Relaxed point defects in CuBSe2 (I-42d)

Each is one defect in a periodic cell, named by the atoms that it adds and removes. Nearby atoms may have rearranged, and its site needn't be the most stable one. Unless it was free, the lattice is the bulk crystal's, which may come from another functional.

One Se vacancy (B12Cu12Se23, charge +2), loosely relaxed in r2SCAN:
47
Lattice="-7.9316 2.6439 -4.8351 -2.6439 7.9316 4.8351 2.6439 7.9316 -4.8351" pbc="T T T"
Cu -5.3 7.589 -7.055
Cu -5.62 13.418 -6.962
B -2.374 10.042 -6.834
Se -4.062 9.435 -6.082
Se -6.576 11.571 -6.048
Se -6.835 6.296 -5.878
B -4.991 5.918 -5.394
Cu -2.575 8.003 -4.89
Cu -7.861 13.211 -4.882
B -5.268 10.583 -4.781
B 0.044 10.591 -4.778
Se -4.217 6.643 -3.662
Se -4.131 11.881 -3.655
Se -0.999 9.233 -3.602
Se -6.371 9.296 -3.604
Se -6.302 14.513 -3.644
Se 1.097 6.469 -3.524
Cu -2.711 5.221 -2.47
B -5.293 7.974 -2.459
B -5.19 13.193 -2.477
B 0.005 7.851 -2.409
Cu -2.589 10.546 -2.414
Cu -7.944 10.626 -2.408
Se -1.413 6.851 -1.257
Se -6.619 12.272 -1.301
Se -1.3 1.575 -1.164
Se -3.975 3.62 -1.177
Se -6.588 6.839 -1.241
Se -9.229 9.06 -1.177
Se -4 9.061 -1.216
Se -1.289 12.136 -1.205
Se -3.914 14.287 -1.214
Cu -0.292 15.648 -0.167
Cu -5.232 5.293 -0.037
Cu -0.062 5.443 0.035
B -7.92 7.918 -0.012
B -2.684 7.966 -0.029
Cu -5.332 10.665 -0.029
B -2.627 13.174 -0.006
Se -1.587 4.05 1.21
Se -3.739 6.644 1.201
Se -6.857 9.291 1.182
Se -1.564 9.264 1.169
Se -3.741 11.878 1.191
B -2.68 10.527 2.338
B -2.666 5.345 2.427
Cu -5.266 7.975 2.444

One Se vacancy (B12Cu12Se23, charge -2), loosely relaxed in r2SCAN:
47
Lattice="-7.9316 2.6439 -4.8351 -2.6439 7.9316 4.8351 2.6439 7.9316 -4.8351" pbc="T T T"
Cu -5.321 8.003 -7.424
B -2.854 10.509 -7.182
Se -6.673 6.499 -6.215
Se -6.595 11.579 -6.119
Se -4.017 9.341 -5.968
B -5.54 5.355 -4.952
B -5.342 10.48 -4.862
Cu -2.622 13.148 -4.866
Cu -2.632 7.845 -4.772
Se 1.048 6.672 -3.79
Cu -5.99 3.927 -3.677
Se -4.311 6.588 -3.666
Se -4.251 11.845 -3.673
Se -6.381 14.495 -3.69
Se -6.44 9.238 -3.598
Se -1.09 9.231 -3.632
Cu -7.8 5.122 -2.527
B -5.319 7.889 -2.45
B -0.03 7.86 -2.488
B -5.335 13.172 -2.472
Cu -2.768 5.231 -2.433
Cu -2.678 10.542 -2.438
Cu -8.02 10.555 -2.356
Se -6.622 6.779 -1.259
Se -1.382 6.814 -1.256
Se -3.987 14.27 -1.263
Se -4.005 3.583 -1.211
Se -4.029 9.004 -1.203
Se -1.35 12.113 -1.236
Se -6.719 12.209 -1.243
Se -1.228 1.519 -1.12
Se -9.322 9.015 -1.111
B -7.951 7.893 -0.057
Cu -0.015 10.503 -0.056
B -2.614 2.602 -0.027
Cu -0.047 5.28 -0.014
B -2.688 7.913 -0.035
Cu -5.431 10.59 -0.021
B -2.685 13.207 -0.023
Se -1.544 3.912 1.225
Se -3.733 6.58 1.207
Se -6.933 9.212 1.217
Se -1.625 9.238 1.191
Se -3.797 11.875 1.164
B -2.617 5.275 2.428
Cu -5.273 7.984 2.435
B -2.727 10.595 2.407

One Se vacancy (B12Cu12Se23, charge +1, atomic moments summing to 0.6 μB), loosely relaxed in r2SCAN:
47
Lattice="-7.9316 2.6439 -4.8351 -2.6439 7.9316 4.8351 2.6439 7.9316 -4.8351" pbc="T T T"
Cu -5.213 7.531 -6.962
Cu -5.607 13.435 -6.957
B -2.369 10.06 -6.842
Se -4.076 9.47 -6.117
Se -6.578 11.583 -6.054
Se -6.868 6.222 -5.818
B -4.885 6.039 -5.512
Cu -2.628 8 -4.91
Cu -7.869 13.213 -4.883
B -5.263 10.585 -4.793
B 0.039 10.578 -4.775
B -5.286 15.844 -4.847
Se -4.12 11.88 -3.663
Se -6.297 14.509 -3.655
Se -4.215 6.635 -3.641
Se -1.022 9.225 -3.609
Se -6.359 9.292 -3.613
Se 1.085 6.464 -3.508
Cu -2.703 5.238 -2.458
B -5.261 7.967 -2.471
B -5.194 13.169 -2.48
B -0.004 7.857 -2.417
Cu -2.593 10.545 -2.409
Cu -7.933 10.622 -2.413
Cu -2.662 15.887 -2.406
Se -6.614 12.268 -1.296
Se -1.346 1.552 -1.187
Se -3.964 3.617 -1.177
Se -6.58 6.86 -1.24
Se -1.397 6.853 -1.235
Se -9.238 9.065 -1.174
Se -3.995 9.061 -1.205
Se -1.301 12.137 -1.201
Se -3.926 14.282 -1.21
Cu -0.322 15.648 -0.168
Cu -5.23 5.296 -0.055
Cu -0.04 5.424 0.021
B -2.675 7.971 -0.021
Cu -5.339 10.665 -0.041
B -2.641 13.182 0.008
Se -1.594 4.05 1.213
Se -3.74 6.642 1.2
Se -6.864 9.294 1.172
Se -1.568 9.271 1.186
Se -3.749 11.871 1.199
B -2.672 5.343 2.431
B -2.675 10.542 2.377

One Se vacancy (B12Cu12Se23, charge -1, atomic moments summing to 0.7 μB), relaxed in r2SCAN:
47
Lattice="-7.9316 2.6439 -4.8351 -2.6439 7.9316 4.8351 2.6439 7.9316 -4.8351" pbc="T T T"
Cu -5.336 7.965 -7.38
Cu -5.278 13.156 -7.287
B -2.763 10.506 -7.218
Se -6.657 6.426 -6.159
Se -6.598 11.58 -6.121
Se -4.007 9.388 -6.018
B -5.438 5.327 -4.918
B -5.328 10.501 -4.862
Cu -2.644 13.165 -4.866
B -5.326 15.829 -4.887
Cu -2.644 7.861 -4.813
Se 1.062 6.649 -3.764
Cu -6.205 3.898 -3.694
Se -4.295 6.585 -3.672
Se -4.256 11.856 -3.662
Se -6.391 14.492 -3.677
Se -6.432 9.242 -3.616
Se -1.094 9.233 -3.648
B -5.318 7.901 -2.459
B -0.027 7.856 -2.495
B -5.339 13.178 -2.457
Cu -2.737 5.254 -2.446
Cu -8.025 10.537 -2.364
Cu -2.669 10.549 -2.443
B 0.007 13.214 -2.404
Se -6.62 6.803 -1.252
Se -1.367 6.817 -1.254
Se -3.986 14.262 -1.255
Se -4.009 3.628 -1.239
Se -4.012 8.996 -1.218
Se -1.346 12.108 -1.232
Se -6.702 12.16 -1.227
Se -1.235 1.517 -1.112
Se -9.333 9.014 -1.11
Cu -0.014 10.503 -0.056
B -2.631 2.602 -0.042
Cu -0.03 5.273 -0.032
B -2.683 7.908 -0.033
Cu -5.379 10.566 -0.021
B -2.673 13.198 -0.017
Se -1.57 3.941 1.193
Se -3.741 6.58 1.2
Se -6.915 9.22 1.208
Se -1.612 9.231 1.189
Se -3.778 11.871 1.178
Cu -5.269 7.977 2.437
B -2.713 10.563 2.407

One Cu vacancy (B12Cu11Se24, charge -1), loosely relaxed in r2SCAN:
47
Lattice="-7.9316 2.6439 -4.8351 -2.6439 7.9316 4.8351 2.6439 7.9316 -4.8351" pbc="T T T"
Cu -5.348 7.971 -7.313
Se -6.6 6.384 -6.051
Se -3.971 9.492 -6.071
Se -6.616 11.654 -6.057
B -5.297 10.574 -4.869
B -5.306 5.274 -4.835
Cu -7.932 7.926 -4.813
Cu -2.644 7.929 -4.849
Cu -7.935 13.224 -4.825
Se -6.379 3.902 -3.72
Se 1.09 6.683 -3.724
Se -4.22 6.611 -3.635
Se -6.362 9.257 -3.62
Se -1.086 9.261 -3.642
Se -4.217 11.896 -3.641
Se -6.359 14.545 -3.629
B -5.295 2.662 -2.466
Cu -7.908 5.246 -2.481
B 0.002 7.909 -2.466
Cu -2.642 5.299 -2.425
B -5.29 7.918 -2.425
Cu -7.963 10.535 -2.378
Cu -2.648 10.571 -2.427
B -5.292 13.215 -2.432
B 0.025 13.228 -2.381
Se -3.965 3.727 -1.224
Se -6.607 6.822 -1.228
Se -1.314 6.851 -1.213
Se -3.964 9.004 -1.199
Se -6.612 12.141 -1.22
Se -1.336 12.135 -1.204
Se -3.957 14.284 -1.211
Se -1.255 1.546 -1.116
Se -9.306 9.038 -1.113
B -2.631 2.64 -0.045
Cu -5.257 5.286 0.013
B -7.941 7.931 -0.049
B -2.641 7.925 0.001
Cu -5.299 10.569 0.013
B -2.64 13.23 0.024
Se -1.585 3.973 1.219
Se -3.709 6.616 1.239
Se -6.847 9.228 1.217
Se -1.575 9.25 1.229
Se -3.722 11.885 1.215
B -2.673 10.566 2.447
Cu -5.252 7.978 2.48

One B vacancy (B11Cu12Se24, charge -3), loosely relaxed in r2SCAN:
47
Lattice="-7.9316 2.6439 -4.8351 -2.6439 7.9316 4.8351 2.6439 7.9316 -4.8351" pbc="T T T"
Cu -5.265 10.554 -9.632
Cu -5.214 8.027 -7.218
Cu -5.367 13.119 -7.227
Se -6.603 6.402 -6.051
Se -3.91 9.626 -6.109
Se -6.71 11.588 -6.053
B -5.292 5.283 -4.862
Cu -2.767 7.994 -4.899
Cu -7.898 13.219 -4.877
B -5.272 15.813 -4.852
B -0.044 10.586 -4.843
Cu -7.921 7.96 -4.747
Cu -2.651 13.123 -4.706
Se -1.183 9.297 -3.671
Se -6.316 3.954 -3.638
Se -4.236 6.586 -3.624
Se 1.035 6.65 -3.6
Se -6.279 9.163 -3.595
Se -4.324 11.94 -3.59
Se -6.356 14.565 -3.607
B -5.228 2.531 -2.473
Cu -7.835 10.52 -2.461
Cu -2.64 5.299 -2.431
B -5.415 7.836 -2.408
B -0.08 8.069 -2.428
Cu -2.739 10.657 -2.437
B 0.005 13.203 -2.405
B -5.192 13.272 -2.414
Cu -2.644 15.857 -2.408
Se -1.317 1.566 -1.192
Se -3.943 3.729 -1.239
Se -6.631 6.721 -1.159
Se -1.338 6.854 -1.215
Se -3.959 8.938 -1.223
Se -9.225 9.001 -1.207
Se -1.33 12.15 -1.189
Se -6.596 12.183 -1.229
Se -3.973 14.372 -1.131
Cu -5.226 10.598 -0.088
B -2.649 7.916 -0.009
B -2.633 13.271 -0.007
Se -6.767 9.237 1.108
Se -1.583 3.957 1.209
Se -3.714 6.591 1.23
Se -1.556 9.245 1.228
Se -3.703 11.9 1.196
B -2.624 10.575 2.414

One B vacancy (B11Cu12Se24, charge -2, atomic moments summing to 0.8 μB), loosely relaxed in r2SCAN:
47
Lattice="-7.9316 2.6439 -4.8351 -2.6439 7.9316 4.8351 2.6439 7.9316 -4.8351" pbc="T T T"
Cu -5.268 10.557 -9.647
Cu -5.369 13.158 -7.254
Cu -5.243 7.982 -7.24
Se -3.926 9.59 -6.143
Se -6.705 11.633 -6.075
Se -6.61 6.387 -6.045
B -5.288 5.277 -4.858
Cu -2.764 8.01 -4.894
B -0.033 10.581 -4.849
Cu -7.91 13.227 -4.842
B -5.264 15.825 -4.847
Cu -7.918 7.956 -4.745
Cu -2.662 13.106 -4.694
Se -1.173 9.305 -3.662
Se -6.325 3.955 -3.638
Se -4.234 6.588 -3.626
Se 1.042 6.651 -3.605
Se -6.284 9.169 -3.598
Se -4.344 11.94 -3.586
Se -6.344 14.556 -3.61
B -5.232 2.544 -2.485
Cu -7.831 10.519 -2.458
Cu -2.645 5.299 -2.427
B -5.397 7.841 -2.402
B -0.068 8.038 -2.426
Cu -2.74 10.67 -2.448
B 0.007 13.208 -2.399
B -5.199 13.273 -2.388
Cu -2.639 15.853 -2.416
Se -1.32 1.56 -1.2
Se -3.948 3.726 -1.236
Se -6.621 6.727 -1.152
Se -1.326 6.845 -1.212
Se -9.223 8.999 -1.204
Se -3.959 8.951 -1.228
Se -6.594 12.181 -1.221
Se -1.333 12.152 -1.189
Se -3.964 14.376 -1.128
Cu -5.22 10.599 -0.077
B -2.645 7.915 -0.015
B -2.64 13.264 0.006
Se -6.763 9.243 1.115
Se -1.585 3.97 1.2
Se -3.708 6.592 1.223
Se -1.56 9.231 1.234
Se -3.705 11.9 1.207
B -2.628 10.567 2.415

One interstitial Se atom (B12Cu12Se25, charge -2), loosely relaxed in r2SCAN:
49
Lattice="-7.9316 2.6439 -4.8351 -2.6439 7.9316 4.8351 2.6439 7.9316 -4.8351" pbc="T T T"
B -2.541 10.361 -7.27
Cu -6.005 8.203 -6.316
Se -6.553 11.685 -6.121
Se -3.938 9.399 -6.006
Cu -7.81 13.246 -4.98
Cu -2.525 7.902 -4.893
B -5.215 10.631 -4.899
Se -6.905 6.188 -4.842
Cu -7.95 8.288 -4.709
B -5.17 5.341 -4.633
Se -6.311 14.708 -3.802
Se -1.07 9.305 -3.656
Se -4.225 11.994 -3.689
Se -4.036 6.623 -3.551
Se 1.128 6.739 -3.591
Se -6.271 9.434 -3.556
Se -6.165 3.787 -3.508
Cu -7.854 5.296 -2.564
B -5.336 13.44 -2.55
B -5.235 7.933 -2.502
B -0.014 7.995 -2.473
Cu -2.704 10.633 -2.477
Cu -8.078 10.692 -2.521
Cu -2.568 5.143 -2.421
Cu -2.652 15.856 -2.413
Se -6.772 12.344 -1.383
Se -1.26 1.552 -1.289
Se -1.323 6.809 -1.326
Se -6.564 6.868 -1.325
Se -3.984 8.989 -1.296
Se -9.242 9.056 -1.296
Se -1.305 12.136 -1.265
Se -4.008 14.284 -1.322
Se -3.93 3.621 -1.239
Cu -5.502 10.642 -0.366
B -2.761 7.764 -0.165
B -2.591 2.65 -0.051
Cu -5.296 5.224 -0.119
B -7.833 7.968 -0.129
Cu -10.47 10.62 -0.006
B -2.083 12.747 0.575
Se -1.75 9.083 0.908
Se -3.911 11.855 0.913
Se -3.828 6.557 1.13
Se -6.725 9.233 1.089
Se -1.648 4.07 1.192
B -2.861 10.472 1.997
Se -1.18 11.633 1.998
B -2.727 5.329 2.364

One interstitial Se atom (B12Cu12Se25, charge -1, atomic moments summing to 0.8 μB), loosely relaxed in r2SCAN:
49
Lattice="-7.9316 2.6439 -4.8351 -2.6439 7.9316 4.8351 2.6439 7.9316 -4.8351" pbc="T T T"
B -2.56 10.404 -7.272
Cu -6.019 8.197 -6.324
Se -6.548 11.707 -6.113
Se -3.936 9.429 -6.014
Se -6.869 6.239 -4.952
Cu -2.533 7.909 -4.906
B -5.198 10.658 -4.891
Cu -7.979 8.313 -4.669
B -5.142 5.342 -4.643
Se -6.316 14.671 -3.819
Se -1.076 9.306 -3.66
Se -4.207 12.009 -3.683
Se -6.191 3.82 -3.555
Se -4.027 6.63 -3.555
Se 1.144 6.724 -3.557
Se -6.256 9.434 -3.57
Cu -7.841 5.296 -2.618
B -5.223 7.939 -2.5
B -0.013 8.009 -2.471
Cu -2.709 10.629 -2.476
Cu -8.036 10.662 -2.497
B -5.322 13.435 -2.548
Cu -2.566 5.147 -2.428
B -0.062 13.241 -2.444
Cu -2.654 15.848 -2.409
Se -6.755 12.343 -1.376
Se -1.271 1.552 -1.287
Se -1.317 6.816 -1.335
Se -6.564 6.871 -1.343
Se -9.242 9.047 -1.288
Se -3.973 8.99 -1.288
Se -1.312 12.126 -1.257
Se -4.006 14.287 -1.311
Se -3.942 3.653 -1.244
Cu -5.506 10.625 -0.353
B -2.749 7.762 -0.173
B -2.609 2.648 -0.065
Cu -5.283 5.264 -0.108
B -7.849 7.961 -0.134
Cu 0.005 10.505 -0.066
Cu -10.501 10.61 -0.021
B -2.091 12.763 0.574
Se -3.907 11.85 0.915
Se -1.741 9.054 0.95
Se -3.803 6.56 1.148
Se -6.748 9.233 1.097
Se -1.639 4.044 1.187
B -2.879 10.449 1.993
Se -1.165 11.6 2.004

One interstitial B atom (B13Cu12Se24, charge +3), loosely relaxed in r2SCAN:
49
Lattice="-7.9316 2.6439 -4.8351 -2.6439 7.9316 4.8351 2.6439 7.9316 -4.8351" pbc="T T T"
Cu -5.71 7.489 -7.548
B -2.648 10.546 -7.237
Cu -5.283 13.225 -7.213
Se -4.085 9.497 -6.163
Se -6.702 11.769 -5.98
Se -6.594 6.239 -5.791
Cu -2.707 8.042 -4.91
B -5.31 10.631 -4.891
Cu -7.912 7.972 -4.79
B -0.026 10.605 -4.761
Cu -7.857 2.676 -4.749
B -5.085 5.25 -4.707
Se 1.056 6.692 -3.677
Se -6.279 9.238 -3.657
Se -4.198 11.911 -3.672
Se -6.335 14.566 -3.699
Se -6.281 4.004 -3.558
Se -4.078 6.643 -3.583
Se -1.12 9.276 -3.635
B -5.256 13.279 -2.504
Cu -2.547 5.234 -2.414
B -5.215 7.94 -2.414
B -0.01 8.005 -2.42
Cu -2.643 10.615 -2.44
Cu -7.712 10.503 -2.32
Se -4.002 14.499 -1.384
Se -1.376 12.293 -1.33
Se -3.911 3.7 -1.217
Se -1.27 6.844 -1.228
Se -6.572 6.886 -1.232
Se -3.894 9.028 -1.202
Se -9.236 9.06 -1.218
Se -6.512 12.195 -1.216
Se -1.391 1.469 -1.122
B -2.701 13.492 -0.236
Cu -5.27 5.277 -0.051
B -2.646 7.86 -0.073
B -7.903 7.973 -0.052
Cu -5.223 10.589 -0.038
Cu -0.375 10.786 0.233
Se -3.634 12.108 0.929
Se -6.848 9.321 1.148
Se -1.544 3.977 1.22
Se -3.699 6.606 1.153
Se -1.508 9.081 1.369
B -1.986 11.246 1.602
Cu -5.239 8.027 2.242
B -2.599 5.332 2.367
B -2.466 10.186 2.879

One interstitial B atom (B13Cu12Se24, charge +1), loosely relaxed in r2SCAN:
49
Lattice="-7.9316 2.6439 -4.8351 -2.6439 7.9316 4.8351 2.6439 7.9316 -4.8351" pbc="T T T"
B -2.646 10.527 -7.234
Se -6.569 6.353 -6.058
Se -4.054 9.457 -6.118
Se -6.628 11.792 -5.952
Cu -7.798 8.044 -4.963
Cu -2.634 7.935 -4.924
B -5.265 5.291 -4.823
B -5.29 10.613 -4.847
Cu -7.898 18.442 -4.79
Se -1.058 9.244 -3.668
Se -4.186 11.932 -3.651
Se -6.328 3.94 -3.613
Se -4.214 6.67 -3.636
Se -6.361 9.32 -3.617
Se -6.216 14.536 -3.605
Se 0.956 6.766 -3.502
Se -1.285 3.972 -3.3
Cu -8.11 15.702 -2.888
Cu -2.736 10.45 -2.571
Cu -7.889 5.277 -2.42
B -5.287 7.981 -2.433
Cu -7.947 10.646 -2.413
Cu -2.642 15.733 -2.358
B -0.031 8.099 -2.296
B -5.231 13.158 -2.33
Cu -2.846 5.41 -2.223
Se -1.089 12.007 -1.71
Se -1.322 1.471 -1.169
Se -6.572 6.873 -1.237
Se -1.332 6.96 -1.171
Se -9.187 9.003 -1.211
Se -3.98 9.067 -1.174
Se -6.589 12.117 -1.166
Se -4.017 3.677 -1.122
Se -3.901 14.168 -1.101
B -2.6 2.623 -0.022
Cu -5.228 5.39 0.03
B -7.844 7.956 -0.024
B -2.643 8.008 -0.001
Cu -5.27 10.6 0.093
Cu -0.095 10.763 0.093
B -1.331 12.421 0.151
B -2.787 13.157 0.457
Se -1.351 3.961 1.014
Se -3.595 6.629 1.218
Se -1.616 9.34 1.248
Se -6.801 9.225 1.262
B -2.36 5.263 2.21
B -2.717 10.567 2.53

One interstitial B atom (B13Cu12Se24, charge +2, atomic moments summing to 0.8 μB), loosely relaxed in r2SCAN:
49
Lattice="-7.9316 2.6439 -4.8351 -2.6439 7.9316 4.8351 2.6439 7.9316 -4.8351" pbc="T T T"
Cu -5.191 10.597 -9.553
B -2.628 10.545 -7.224
Cu -5.265 13.214 -7.193
Se -4.076 9.497 -6.158
Se -6.695 11.755 -5.973
Se -6.574 6.231 -5.759
Cu -2.709 8.045 -4.904
B -5.296 10.627 -4.89
Cu -7.912 7.958 -4.775
B 0.001 10.581 -4.784
B -5.098 5.275 -4.702
Se 1.046 6.683 -3.69
Se -6.256 9.22 -3.652
Se -4.204 11.921 -3.662
Se -6.36 14.57 -3.708
Se -4.06 6.633 -3.565
Se -1.099 9.267 -3.629
Se -6.259 4.001 -3.539
Cu -8.432 15.38 -2.733
B -5.275 13.294 -2.51
Cu -2.549 5.241 -2.404
B -5.192 7.93 -2.404
B 0.003 7.988 -2.412
Cu -2.635 10.611 -2.446
Cu -7.695 10.467 -2.322
Se -4.015 14.54 -1.421
Se -1.394 12.312 -1.335
Se -3.895 3.702 -1.208
Se -1.255 6.828 -1.222
Se -6.557 6.879 -1.216
Se -9.227 9.048 -1.205
Se -3.872 9.025 -1.191
Se -6.541 12.213 -1.238
Se -1.351 1.465 -1.111
B -2.733 13.518 -0.268
Cu -5.27 10.583 -0.097
Cu -5.254 5.268 -0.031
B -2.597 7.877 -0.043
B -7.898 7.968 -0.04
Cu -0.462 10.815 0.25
Se -3.72 12.157 0.859
Se -3.669 6.602 1.149
Se -1.537 3.96 1.235
Se -6.839 9.32 1.157
Se -1.464 9.041 1.369
B -2.135 11.288 1.586
Cu -5.195 8.041 2.237
B -2.593 5.327 2.37
B -2.454 10.238 2.814

Se in place of one Cu atom (B12Cu11Se25, charge +1), loosely relaxed in r2SCAN:
48
Lattice="-7.9316 2.6439 -4.8351 -2.6439 7.9316 4.8351 2.6439 7.9316 -4.8351" pbc="T T T"
Cu -5.266 7.901 -7.321
Cu -5.341 13.217 -7.212
Se -3.983 9.502 -6.114
Se -6.593 6.37 -6.048
Se -6.629 11.626 -6.024
B -5.181 5.341 -4.905
Cu -2.615 7.986 -4.91
B -5.294 10.556 -4.852
Cu -7.909 7.93 -4.819
B -0.074 10.665 -4.807
Cu -7.926 13.198 -4.801
Cu -2.614 13.253 -4.762
Se 2.287 8.389 -4.561
Se -4.136 6.665 -3.675
Se -4.194 11.866 -3.651
Se -6.322 14.498 -3.652
Se 0.943 6.475 -3.587
Se -6.345 9.239 -3.618
Se -1.085 9.247 -3.644
Se -6.158 4.154 -3.521
B -5.277 13.167 -2.465
Cu -2.709 15.815 -2.469
B -5.253 2.625 -2.44
Cu -2.644 5.301 -2.429
B -5.259 7.91 -2.437
B -0.056 7.923 -2.387
Cu -7.951 10.517 -2.386
Cu -2.647 10.547 -2.422
B 0.047 13.189 -2.39
Se -1.524 1.711 -1.338
Se -3.995 3.774 -1.19
Se -6.542 6.798 -1.22
Se -1.346 6.838 -1.183
Se -9.191 8.909 -1.177
Se -3.958 8.999 -1.198
Se -6.598 12.121 -1.25
Se -1.311 12.089 -1.217
Se -3.98 14.255 -1.232
B -7.886 7.848 -0.072
B -2.686 13.138 -0.095
B -2.665 7.918 0.008
Cu -5.308 10.557 -0.021
Se -1.561 3.966 1.209
Se -6.863 9.24 1.17
Se -1.567 9.22 1.229
Se -3.739 11.87 1.186
Se -3.684 6.61 1.278
B -2.586 10.593 2.35

Se in place of one Cu atom (B12Cu11Se25, charge +2, atomic moments summing to 0.8 μB), loosely relaxed in r2SCAN:
48
Lattice="-7.9316 2.6439 -4.8351 -2.6439 7.9316 4.8351 2.6439 7.9316 -4.8351" pbc="T T T"
Cu -5.249 7.926 -7.237
Se -3.961 9.523 -6.055
Se -6.581 6.381 -6.021
Se -6.592 11.668 -6.036
B -5.254 5.284 -4.806
Cu -7.899 7.954 -4.818
Cu -2.68 7.951 -4.84
B -5.283 10.575 -4.834
B -0.101 10.712 -4.766
Cu -7.914 13.205 -4.801
Cu -2.697 13.261 -4.765
B -5.224 15.788 -4.793
Se -6.323 3.934 -3.671
Se -4.202 6.63 -3.613
Se -6.344 9.262 -3.608
Se -1.081 9.259 -3.649
Se -4.212 11.884 -3.602
Se -6.342 14.51 -3.603
Se 0.998 6.497 -3.545
B -5.271 2.671 -2.416
Cu -7.893 5.226 -2.445
Cu -2.636 5.31 -2.427
B -5.269 7.932 -2.402
B -0.009 7.988 -2.396
Cu -7.889 10.572 -2.375
Cu -2.64 10.561 -2.413
B -5.289 13.186 -2.414
Cu -2.511 15.754 -2.273
Se -1.605 1.95 -1.435
Se -4.033 3.838 -1.182
Se -6.595 6.814 -1.225
Se -1.302 6.858 -1.207
Se -9.119 8.91 -1.212
Se -3.95 9.014 -1.181
Se -6.592 12.146 -1.179
Se -1.292 12.118 -1.214
Se -3.994 14.281 -1.185
Se -0.641 15.736 -0.551
B -2.664 13.175 -0.067
B -2.628 7.944 -0.001
Cu -5.321 10.546 0.005
Se -1.528 3.959 1.214
Se -3.642 6.562 1.178
Se -3.709 11.921 1.165
Se -6.812 9.199 1.263
Se -1.552 9.241 1.263
B -2.579 5.237 2.418
B -2.56 10.673 2.354

Se in place of one B atom (B11Cu12Se25, charge +3), relaxed in r2SCAN:
48
Lattice="-7.9316 2.6439 -4.8351 -2.6439 7.9316 4.8351 2.6439 7.9316 -4.8351" pbc="T T T"
Cu -5.323 7.876 -7.371
Se -3.757 9.301 -6.409
Se -6.794 11.832 -6.287
Se -6.609 6.393 -6.047
B -5.292 5.32 -4.853
Se -5.324 10.538 -4.859
Cu -2.694 7.954 -4.845
Cu -2.568 13.16 -4.775
B -5.273 15.809 -4.841
Se -6.329 3.959 -3.682
Se -1.157 9.285 -3.679
Se -4.236 6.631 -3.626
Se 1.047 6.651 -3.649
Se -6.344 14.483 -3.647
Se -6.635 9.033 -3.27
Se -4.022 12.089 -3.331
B -5.169 2.654 -2.578
Cu -7.911 5.311 -2.517
B -0.114 7.921 -2.522
Cu -2.642 5.328 -2.437
B 0 13.203 -2.425
B -5.302 7.812 -2.312
Cu -8.032 10.611 -2.254
Cu -2.609 10.555 -2.304
B -5.29 13.309 -2.312
Se -3.955 3.724 -1.261
Se -1.335 1.578 -1.232
Se -1.309 6.848 -1.204
Se -3.964 8.956 -1.174
Se -6.592 12.184 -1.173
Se -1.31 12.161 -1.16
Se -3.934 14.376 -1.152
Se -6.618 6.721 -1.14
Se -9.29 8.96 -1.139
B -2.67 2.638 -0.062
Cu -0.013 0.026 -0.009
Cu -0.015 5.262 0.024
B -2.621 7.912 0.014
Cu -5.211 10.596 -0.045
Cu -0.052 10.569 0.031
B -2.647 13.242 0.008
Se -6.768 9.228 1.103
Se -1.608 3.96 1.183
Se -3.695 6.606 1.228
Se -1.577 9.248 1.247
Se -3.715 11.922 1.21
Cu -5.274 7.932 2.405
B -2.654 10.604 2.412

Se in place of one B atom (B11Cu12Se25, charge +1), loosely relaxed in r2SCAN:
48
Lattice="-7.9316 2.6439 -4.8351 -2.6439 7.9316 4.8351 2.6439 7.9316 -4.8351" pbc="T T T"
Cu -5.327 7.822 -7.407
Se -3.781 9.297 -6.412
Se -6.851 11.928 -6.334
Se -6.598 6.382 -6.045
B -5.267 5.302 -4.858
Cu -2.716 7.963 -4.856
B -5.254 15.81 -4.851
Cu 2.613 7.962 -4.829
Se -5.387 10.574 -4.835
Cu -2.547 13.165 -4.768
Se -6.305 3.941 -3.689
Se -1.203 9.297 -3.702
Se -6.305 14.47 -3.663
Se -4.219 6.616 -3.621
Se 1.037 6.666 -3.617
Se -6.601 8.989 -3.272
Se -4.003 12.069 -3.331
B -5.167 2.601 -2.579
Cu -7.891 5.316 -2.577
B -0.13 7.982 -2.518
Cu -2.639 5.317 -2.421
B -0.004 13.211 -2.389
B -5.307 7.784 -2.302
Cu -2.595 10.533 -2.278
Cu -8.018 10.621 -2.278
B -5.246 13.306 -2.322
Se -3.97 3.716 -1.266
Se -1.344 1.585 -1.213
Se -1.3 6.861 -1.199
Se -3.95 8.928 -1.179
Se -6.578 12.176 -1.204
Se -6.613 6.682 -1.131
Se -9.28 8.967 -1.126
Se -1.332 12.175 -1.146
Se -3.951 14.386 -1.13
Cu -5.183 10.614 -0.076
B -2.693 2.656 -0.048
Cu -0.017 5.239 0.005
B -2.623 7.903 0.022
Cu -0.078 10.603 0.046
B -2.658 13.264 0.025
Se -6.734 9.232 1.076
Se -1.628 3.982 1.173
Se -1.578 9.249 1.249
Se -3.714 11.922 1.224
Se -3.693 6.614 1.254
Cu -5.278 7.936 2.417
B -2.653 10.591 2.424

Se in place of one B atom (B11Cu12Se25, charge +2, atomic moments summing to 0.8 μB), loosely relaxed in r2SCAN:
48
Lattice="-7.9316 2.6439 -4.8351 -2.6439 7.9316 4.8351 2.6439 7.9316 -4.8351" pbc="T T T"
Cu -5.323 7.871 -7.374
Se -3.765 9.309 -6.395
Se -6.818 11.88 -6.316
Se -6.601 6.393 -6.047
B -5.281 5.312 -4.856
Cu -7.937 7.899 -4.815
Cu -2.698 7.957 -4.846
Se -5.367 10.546 -4.849
Cu -2.554 13.161 -4.771
B -5.264 15.809 -4.844
Se -6.315 3.946 -3.687
Se -1.172 9.29 -3.69
Se -6.334 14.484 -3.651
Se -4.232 6.627 -3.625
Se 1.035 6.656 -3.634
Se -6.624 9.01 -3.252
Se -4.023 12.072 -3.345
B -5.166 2.627 -2.578
Cu -7.898 5.314 -2.547
B -0.125 7.946 -2.517
Cu -2.643 5.323 -2.433
B -0.002 13.202 -2.411
B -5.306 7.796 -2.301
Cu -2.608 10.545 -2.3
Cu -8.029 10.615 -2.254
B -5.271 13.309 -2.322
Se -3.962 3.722 -1.263
Se -1.336 1.58 -1.222
Se -1.304 6.849 -1.199
Se -3.958 8.943 -1.177
Se -6.585 12.185 -1.191
Se -1.324 12.164 -1.161
Se -6.616 6.698 -1.13
Se -9.29 8.958 -1.132
Se -3.942 14.381 -1.149
B -2.678 2.647 -0.059
Cu -5.197 10.609 -0.063
Cu -0.025 0.025 0
B -2.621 7.91 0.016
Cu -0.059 10.583 0.032
B -2.656 13.249 0.012
Se -6.749 9.23 1.087
Se -1.614 3.97 1.173
Se -3.69 6.609 1.24
Se -1.573 9.25 1.248
Se -3.711 11.923 1.217
Cu -5.272 7.936 2.406
B -2.652 10.599 2.418
